Relaxed point defects in HgS (P3221)

Each is one defect in a periodic cell, named by the atoms that it adds and removes. Nearby atoms may have rearranged, and its site needn't be the most stable one. Unless it was free, the lattice is the bulk crystal's, which may come from another functional.

Bi in place of one S atom (BiHg27S26, charge -1), loosely relaxed in r2SCAN+rVV10:
54
Lattice="6.2414 -3.6035 -9.5335 0 7.207 -9.5335 6.2414 3.6035 9.5335" pbc="T T T"
Hg 5.523 4.711 -15.823
Hg 7.468 3.599 -12.783
S 7.313 1.794 -11.175
S 5.367 5.292 -11.237
S 9.374 5.428 -11.134
Hg 3.687 6.047 -9.635
Hg 11.715 6.095 -9.59
Hg 5.707 2.481 -9.509
Hg 7.705 6.157 -9.548
S 6.196 0.133 -7.975
S 4.193 3.562 -7.964
S 8.341 3.632 -8
Bi 1.869 7.14 -7.968
S 6.252 7.226 -7.956
S 10.327 7.245 -7.952
Hg 3.619 1.055 -6.399
Hg 9.793 4.634 -6.357
Hg 7.696 1.069 -6.346
Hg 5.617 4.635 -6.344
Hg 1.452 4.657 -6.34
Hg 7.731 8.239 -6.343
Hg 3.66 8.345 -6.315
S 7.256 -1.732 -4.766
S 9.358 1.826 -4.772
S 7.282 5.402 -4.771
S 11.438 5.411 -4.774
S 3.122 -1.793 -4.741
S 1.033 1.824 -4.724
S 5.213 1.807 -4.748
S 3.16 5.405 -4.739
Hg 5.425 -0.026 -3.197
Hg 9.585 -0.003 -3.224
Hg 3.34 3.6 -3.189
Hg 7.448 3.595 -3.188
Hg 11.669 3.619 -3.175
Hg 5.415 7.234 -3.169
Hg 9.563 7.22 -3.152
S 3.151 1.817 -1.625
S 7.28 1.807 -1.584
S 11.429 1.822 -1.582
S 5.238 5.405 -1.605
S 9.367 5.41 -1.585
S 7.201 8.971 -1.602
Hg 5.56 2.528 -0.048
Hg 9.771 2.548 0.002
Hg 3.597 6.106 0.017
Hg 7.693 6.133 -0.014
Hg 1.395 2.354 0.063
S 8.321 3.613 1.594
S 4.166 3.661 1.557
S 6.201 7.115 1.593
Hg 5.682 4.692 3.141
S 5.312 1.908 4.873
Hg 7.43 3.618 6.4

Bi in place of one S atom (BiHg27S26, charge +1), loosely relaxed in r2SCAN+rVV10:
54
Lattice="6.2414 -3.6035 -9.5335 0 7.207 -9.5335 6.2414 3.6035 9.5335" pbc="T T T"
Hg 5.575 4.644 -15.931
S 5.179 1.832 -14.287
S 3.12 5.389 -14.26
Hg 7.517 3.608 -12.872
S 9.322 5.361 -11.177
S 7.35 1.879 -11.131
S 5.375 5.162 -11.132
Hg 7.38 -0.593 -9.99
Hg 11.679 6.077 -9.676
Hg 9.721 2.523 -9.59
Hg 5.708 2.494 -9.477
Hg 7.708 6.116 -9.544
Hg 3.729 5.549 -9.287
Bi 2.009 7.51 -8.569
S 8.349 3.66 -7.961
S 10.349 7.225 -8.009
S 6.157 0.091 -7.932
S 6.27 7.161 -7.918
S 4.29 3.433 -7.758
Hg 7.756 1 -6.414
Hg 9.83 4.667 -6.377
Hg 1.482 4.568 -6.319
Hg 5.786 4.648 -6.307
Hg 7.733 8.198 -6.311
Hg 3.48 0.954 -6.168
S 7.181 -1.73 -4.833
S 9.291 1.792 -4.756
S 3.039 5.566 -4.845
S 1.052 1.865 -4.662
S 7.34 5.406 -4.645
S 5.033 1.756 -4.468
Hg 9.496 -0.095 -3.282
Hg 11.458 3.58 -3.264
Hg 3.943 3.733 -3.328
Hg 5.409 7.241 -3.246
Hg 7.524 3.568 -3.103
Hg 9.588 7.223 -3.11
Hg 5.285 -0.089 -2.93
S 5.128 5.375 -1.68
S 7.136 8.902 -1.683
S 11.362 1.85 -1.606
S 7.28 1.781 -1.504
S 9.423 5.425 -1.496
S 2.984 1.585 -1.181
Hg 9.73 2.539 0.046
Hg 5.674 2.62 0.065
Hg 7.806 6.201 0.072
S 4.225 3.824 1.542
S 6.263 7.254 1.556
S 8.307 3.615 1.66
Hg 3.626 1.239 3.01
Hg 5.702 4.727 3.212
S 5.212 1.896 4.776
Hg 7.387 3.565 6.357

Bi in place of one S atom (BiHg27S26, charge +3), loosely relaxed in r2SCAN+rVV10:
54
Lattice="6.2414 -3.6035 -9.5335 0 7.207 -9.5335 6.2414 3.6035 9.5335" pbc="T T T"
Hg 4.89 4.395 -15.44
S 7.047 5.016 -14.378
Hg 7.836 3.503 -12.541
S 5.487 5.455 -11.316
S 7.096 1.634 -11.065
S 9.286 5.298 -11.137
Hg 3.423 5.515 -10.014
Hg 5.512 2.665 -9.627
Hg 7.595 6.207 -9.63
Hg 11.904 6.186 -9.203
S 4.084 3.82 -8.071
S 8.203 3.363 -7.978
S 10.105 7.129 -7.968
S 6.153 7.263 -7.992
S 6.674 -0.702 -7.824
Bi 1.674 7.874 -7.18
Hg 7.88 0.995 -6.509
Hg 5.657 4.838 -6.514
Hg 3.652 0.962 -6.383
Hg 9.673 4.457 -6.413
Hg 7.599 8.317 -6.375
Hg 1.423 4.562 -6.183
S 5.331 1.836 -4.949
S 11.314 5.298 -4.863
S 7.279 5.378 -4.811
S 3.131 5.522 -4.756
S 9.409 1.689 -4.746
S 1.135 1.929 -4.742
S 9.146 9.034 -4.619
Hg 5.449 0.134 -3.257
Hg 7.482 3.533 -3.285
Hg 11.477 3.532 -3.252
Hg 3.517 3.626 -3.297
Hg 9.5 -0.135 -3.213
Hg 9.253 7.099 -3.201
Hg 5.423 7.215 -3.182
Hg 1.306 0.217 -3.043
S 3.335 1.831 -1.686
S 7.365 1.789 -1.628
S 11.465 1.783 -1.588
S 5.209 5.437 -1.613
S 9.293 5.362 -1.584
S 7.372 9.296 -1.305
Hg 1.376 2.745 -0.572
Hg 5.763 2.634 -0.071
Hg 9.829 2.496 0.024
Hg 3.537 6.127 -0.043
Hg 7.665 6.109 0.019
S 4.364 3.769 1.512
S 8.385 3.598 1.592
S 6.268 7.271 1.584
Hg 4.053 1.634 3.205
Hg 5.786 4.775 3.172
S 5.568 2.013 5.099

Bi in place of one S atom (BiHg27S26, atomic moments summing to 0.7 μB), loosely relaxed in r2SCAN+rVV10:
54
Lattice="6.2414 -3.6035 -9.5335 0 7.207 -9.5335 6.2414 3.6035 9.5335" pbc="T T T"
Hg 5.504 4.662 -15.798
S 3.118 5.412 -14.279
Hg 7.46 3.613 -12.761
S 7.31 1.794 -11.172
S 5.363 5.281 -11.214
S 9.365 5.419 -11.138
Hg 7.693 -0.988 -9.613
Hg 3.699 5.956 -9.572
Hg 11.701 6.131 -9.631
Hg 5.699 2.502 -9.534
Hg 7.713 6.16 -9.541
S 6.25 0.046 -7.982
S 8.348 3.621 -8
Bi 1.874 7.172 -7.995
S 6.252 7.22 -7.953
S 10.323 7.243 -7.964
S 4.226 3.539 -7.944
Hg 7.742 1.018 -6.363
Hg 5.681 4.609 -6.352
Hg 9.804 4.625 -6.366
Hg 3.59 1.02 -6.334
Hg 1.488 4.553 -6.276
Hg 7.732 8.229 -6.346
Hg 3.664 8.387 -6.341
S 7.239 -1.745 -4.761
S 9.36 1.811 -4.774
S 3.159 5.409 -4.758
S 7.301 5.399 -4.76
S 11.448 5.4 -4.787
S 1.032 1.829 -4.746
S 5.199 1.792 -4.72
Hg 5.43 -0.046 -3.181
Hg 9.566 -0.017 -3.227
Hg 3.339 3.607 -3.168
Hg 7.455 3.593 -3.181
Hg 11.617 3.613 -3.187
Hg 5.422 7.24 -3.177
Hg 9.546 7.222 -3.156
S 3.129 1.793 -1.596
S 7.3 1.802 -1.583
S 11.439 1.828 -1.583
S 5.224 5.411 -1.618
S 9.38 5.412 -1.588
S 7.202 8.99 -1.615
Hg 9.784 2.549 0.008
Hg 5.653 2.552 -0.005
Hg 3.6 6.151 -0.011
Hg 7.744 6.16 -0.003
S 4.197 3.678 1.535
S 8.337 3.628 1.593
S 6.265 7.205 1.572
Hg 5.676 4.684 3.148
S 5.308 1.909 4.861
Hg 7.411 3.6 6.352

Bi in place of one S atom (BiHg27S26, charge +2, atomic moments summing to 0.7 μB), loosely relaxed in r2SCAN+rVV10:
54
Lattice="6.2414 -3.6035 -9.5335 0 7.207 -9.5335 6.2414 3.6035 9.5335" pbc="T T T"
Hg 5.567 4.667 -15.903
S 3.147 5.383 -14.292
Hg 7.527 3.584 -12.833
S 5.457 5.184 -11.227
S 7.335 1.842 -11.106
S 9.373 5.384 -11.108
Hg 7.342 -0.648 -9.912
Hg 9.66 2.467 -9.611
Hg 11.757 6.133 -9.635
Hg 5.67 2.435 -9.454
Hg 7.693 6.11 -9.515
Hg 3.774 5.451 -9.443
Bi 2.164 7.418 -8.52
S 8.332 3.632 -7.954
S 10.366 7.245 -8.009
S 6.135 0.104 -7.885
S 6.21 7.158 -7.909
S 4.25 3.448 -7.769
Hg 7.747 1.038 -6.384
Hg 5.786 4.719 -6.382
Hg 9.826 4.654 -6.391
Hg 1.43 4.555 -6.337
Hg 7.705 8.221 -6.323
Hg 3.42 0.983 -6.19
S 7.292 -1.776 -4.879
S 3.003 5.673 -4.948
S 11.426 5.429 -4.776
S 9.302 1.788 -4.717
S 1.046 1.859 -4.678
S 7.323 5.414 -4.655
S 5.015 1.783 -4.521
Hg 4.059 3.873 -3.55
Hg 11.462 3.577 -3.275
Hg 9.501 -0.06 -3.197
Hg 5.47 7.243 -3.162
Hg 9.586 7.179 -3.178
Hg 7.519 3.561 -3.122
Hg 5.279 -0.012 -2.933
S 5.1 5.328 -1.678
S 11.37 1.862 -1.595
S 7.212 8.937 -1.632
S 7.242 1.778 -1.513
S 9.421 5.422 -1.524
S 2.949 1.538 -1.075
Hg 9.718 2.539 0.038
Hg 5.644 2.601 0.07
Hg 7.801 6.162 0.065
S 6.228 7.201 1.537
S 8.27 3.605 1.633
S 4.178 3.744 1.592
Hg 3.534 1.393 3.201
Hg 5.674 4.726 3.211
S 5.304 1.893 4.846
Hg 7.378 3.547 6.321
